Relaxed structures from a DFT study of NiCp2 adsorbed on Ni/Si-terminated NiSi(010) (axes b < a < c)

They can include metastable forms and reference structures, such as a clean host or a free molecule. Learned potentials proposed many of the starting structures, and made any amorphous part.

A slab (C10H10Ni61Si60), relaxed in rev-vdW-DF2 with the first 48 atoms held:
141
Lattice="15.2252 0 0 -4.7476 11.3801 0 0 0 25" pbc="T T F"
Ni 6.304 1.151 6
Ni 13.917 1.151 6
Ni 0.941 2.584 6
Ni 8.554 2.584 6
Si 3.21 2.788 6
Si 10.822 2.788 6
Si -1.292 3.429 6
Si 6.32 3.429 6
Ni 2.184 4.944 6
Ni 9.797 4.944 6
Ni 4.434 6.378 6
Ni 12.046 6.378 6
Si -0.91 6.582 6
Si 6.702 6.582 6
Si 2.2 7.222 6
Si 9.813 7.222 6
Ni -1.936 8.738 6
Ni 5.677 8.738 6
Ni 0.314 10.171 6
Ni 7.926 10.171 6
Si 2.582 10.375 6
Si 10.195 10.375 6
Si -1.92 11.015 6
Si 5.693 11.015 6
Si 4.785 0.365 7.682
Si 12.397 0.365 7.682
Si 0.283 1.005 7.682
Si 7.895 1.005 7.682
Ni 2.552 1.209 7.682
Ni 10.164 1.209 7.682
Ni 4.801 2.643 7.682
Ni 12.414 2.643 7.682
Si 0.665 4.158 7.682
Si 8.277 4.158 7.682
Si 3.775 4.798 7.682
Si 11.388 4.798 7.682
Ni -1.569 5.003 7.682
Ni 6.044 5.003 7.682
Ni 0.681 6.436 7.682
Ni 8.294 6.436 7.682
Si 4.157 7.952 7.682
Si 11.77 7.952 7.682
Si -0.345 8.592 7.682
Si 7.268 8.592 7.682
Ni 1.924 8.796 7.682
Ni 9.537 8.796 7.682
Ni -3.439 10.229 7.682
Ni 4.174 10.229 7.682
Si 3.166 2.828 9.319
Si 6.345 3.381 9.309
Si 6.637 6.625 9.287
Si 9.867 7.151 9.277
Ni -1.916 8.707 9.342
Si 10.141 10.431 9.281
Si -1.857 10.98 9.293
Ni 6.326 1.115 9.369
Ni 13.885 1.166 9.355
Ni 0.897 2.606 9.406
Ni 8.573 2.551 9.373
Si 10.841 2.737 9.392
Si -1.322 3.444 9.381
Ni 9.817 4.889 9.38
Ni 2.146 4.958 9.369
Ni 12.067 6.334 9.366
Ni 4.387 6.39 9.356
Si -0.894 6.558 9.381
Si 2.161 7.237 9.386
Ni 5.636 8.765 9.354
Ni 0.338 10.146 9.368
Ni 7.883 10.19 9.361
Si 2.606 10.344 9.389
Si 5.666 11.057 9.414
Ni 9.542 8.777 10.822
Ni -3.434 10.234 10.846
Ni 2.564 1.192 10.91
Ni 4.784 2.664 10.943
Ni 6.038 4.999 10.896
Ni 8.267 6.455 10.862
Si 4.765 0.393 11.011
Si 0.292 0.935 11.003
Si 8.225 4.184 10.977
Si 3.783 4.786 11.01
Si 11.735 7.978 10.964
Si 7.277 8.546 10.969
Si 12.468 0.368 11.12
Si 7.938 1.025 11.096
Ni 12.411 2.64 11.099
Si 0.635 4.187 11.117
Si 11.391 4.777 11.11
Ni -1.572 4.98 11.118
Ni 0.634 6.464 11.126
Si 4.177 7.953 11.089
Si -0.365 8.63 11.098
Ni 1.93 8.768 11.12
Ni 4.159 10.236 11.123
Ni 10.229 1.186 11.219
Ni 6.234 1.224 12.549
Ni 0.967 2.474 12.498
Ni 9.648 5.044 12.498
Ni 8.05 9.996 12.527
Ni 8.487 2.662 12.567
Si 3.225 2.783 12.638
Ni 2.215 4.848 12.594
Ni 4.509 6.282 12.567
Ni 11.898 6.448 12.556
Si -1.109 6.749 12.645
Si 9.77 7.344 12.626
Ni 5.758 8.593 12.597
Ni -2.106 8.834 12.569
Ni 0.205 10.225 12.594
Ni 14.044 0.921 12.663
Si -1.23 3.25 12.72
Si 6.346 3.516 12.655
Si 6.805 6.53 12.66
Si 2.353 7.092 12.676
Si 10.357 10.217 12.653
Si 2.439 10.514 12.667
Si 5.89 10.824 12.66
Si -1.925 11.106 12.666
Si 10.76 2.973 12.783
C 11.712 2.998 14.504
C 13.22 3.409 14.503
H -1.83 4.402 14.943
C 13.052 1.087 15.143
C 11.721 1.631 15.14
H 11.111 3.723 15.081
H 13.345 0.039 15.218
H 10.819 1.014 15.187
C 13.889 2.265 15.237
H -0.251 2.223 15.354
Ni 12.741 1.948 16.836
H 11.197 3.919 18.189
C 11.871 3.082 18.353
C 13.289 3.143 18.437
H -1.325 4.038 18.35
H 10.475 1.32 18.463
C 11.492 1.704 18.501
C 12.668 0.931 18.742
C 13.781 1.808 18.674
H -0.4 1.53 18.785
H 7.957 11.237 18.896

A slab (C10H10Ni61Si60), relaxed in rev-vdW-DF2 with the first 48 atoms held:
141
Lattice="15.2252 0 0 -4.7476 11.3801 0 0 0 25" pbc="T T F"
Ni 6.304 1.151 6
Ni 13.917 1.151 6
Ni 0.941 2.584 6
Ni 8.554 2.584 6
Si 3.21 2.788 6
Si 10.822 2.788 6
Si -1.292 3.429 6
Si 6.32 3.429 6
Ni 2.184 4.944 6
Ni 9.797 4.944 6
Ni 4.434 6.378 6
Ni 12.046 6.378 6
Si -0.91 6.582 6
Si 6.702 6.582 6
Si 2.2 7.222 6
Si 9.813 7.222 6
Ni -1.936 8.738 6
Ni 5.677 8.738 6
Ni 0.314 10.171 6
Ni 7.926 10.171 6
Si 2.582 10.375 6
Si 10.195 10.375 6
Si -1.92 11.015 6
Si 5.693 11.015 6
Si 4.785 0.365 7.682
Si 12.397 0.365 7.682
Si 0.283 1.005 7.682
Si 7.895 1.005 7.682
Ni 2.552 1.209 7.682
Ni 10.164 1.209 7.682
Ni 4.801 2.643 7.682
Ni 12.414 2.643 7.682
Si 0.665 4.158 7.682
Si 8.277 4.158 7.682
Si 3.775 4.798 7.682
Si 11.388 4.798 7.682
Ni -1.569 5.003 7.682
Ni 6.044 5.003 7.682
Ni 0.681 6.436 7.682
Ni 8.294 6.436 7.682
Si 4.157 7.952 7.682
Si 11.77 7.952 7.682
Si -0.345 8.592 7.682
Si 7.268 8.592 7.682
Ni 1.924 8.796 7.682
Ni 9.537 8.796 7.682
Ni -3.439 10.229 7.682
Ni 4.174 10.229 7.682
Ni 8.515 2.597 9.345
Si 10.78 2.831 9.292
Si -1.238 3.39 9.301
Si -0.944 6.619 9.322
Si 2.22 7.179 9.313
Si 2.519 10.418 9.291
Si 5.742 10.954 9.29
Ni 13.933 1.116 9.356
Ni 6.264 1.176 9.352
Ni 0.965 2.561 9.36
Si 3.232 2.762 9.385
Si 6.289 3.465 9.405
Ni 2.202 4.912 9.362
Ni 9.772 4.956 9.362
Ni 4.45 6.348 9.371
Ni 12.014 6.401 9.394
Si 6.717 6.54 9.389
Si 9.785 7.239 9.386
Ni -1.969 8.749 9.369
Ni 5.696 8.691 9.385
Ni 7.942 10.131 9.369
Ni 0.27 10.182 9.358
Si 10.204 10.342 9.382
Si -1.951 11.029 9.381
Ni 10.163 1.196 10.85
Ni 12.422 2.637 10.885
Ni -1.537 4.987 10.923
Ni 1.918 8.793 10.914
Ni 4.138 10.256 10.874
Si 12.357 0.373 10.997
Si 7.899 0.982 10.983
Si 0.658 4.179 11.016
Si 11.438 4.735 10.972
Ni 0.667 6.455 10.953
Si 4.099 7.978 10.976
Si -0.337 8.58 11.016
Si 4.809 0.372 11.087
Si 0.285 1.052 11.083
Ni 2.567 1.185 11.11
Ni 4.787 2.655 11.116
Si 8.287 4.149 11.079
Si 3.805 4.815 11.087
Ni 8.286 6.435 11.094
Si 11.741 7.97 11.114
Si 7.275 8.575 11.116
Ni 9.536 8.763 11.143
Ni -3.473 10.25 11.105
Ni 6.091 4.983 11.2
Ni 8.646 2.455 12.546
Ni 9.892 4.747 12.53
Ni 12.068 6.264 12.507
Ni 5.522 8.825 12.486
Ni 6.372 1.038 12.601
Ni 13.785 1.23 12.56
Ni 0.85 2.632 12.603
Ni 2.12 5.008 12.561
Ni 4.366 6.446 12.563
Si -0.897 6.584 12.648
Ni -1.911 8.646 12.593
Ni 0.38 10.086 12.57
Ni 7.78 10.226 12.609
Si 10.016 10.544 12.6
Si 5.634 11.123 12.628
Si 10.94 2.682 12.664
Si 3.086 2.922 12.679
Si 6.486 3.28 12.71
Si -1.283 3.504 12.669
Si 9.874 7.028 12.745
Si 2.226 7.297 12.664
Si 2.665 10.355 12.657
Si -1.773 10.895 12.674
Si 6.638 6.751 12.779
C 7.55 6.86 14.523
C 9.075 7.207 14.527
H 7.361 5.884 15
H 9.648 6.45 15.091
C 9.135 8.554 15.2
C 7.83 9.15 15.246
C 6.938 8.024 15.272
H 10.066 9.124 15.263
H 7.577 10.208 15.344
H 5.855 8.121 15.384
Ni 8.113 8.195 16.887
H 7.837 5.684 18.202
H 10.258 6.902 18.217
C 8.028 6.739 18.379
C 9.296 7.379 18.389
C 7.035 7.751 18.626
H 5.961 7.587 18.663
C 9.09 8.777 18.677
H 9.871 9.528 18.75
C 7.7 8.993 18.855
H 7.219 9.944 19.069
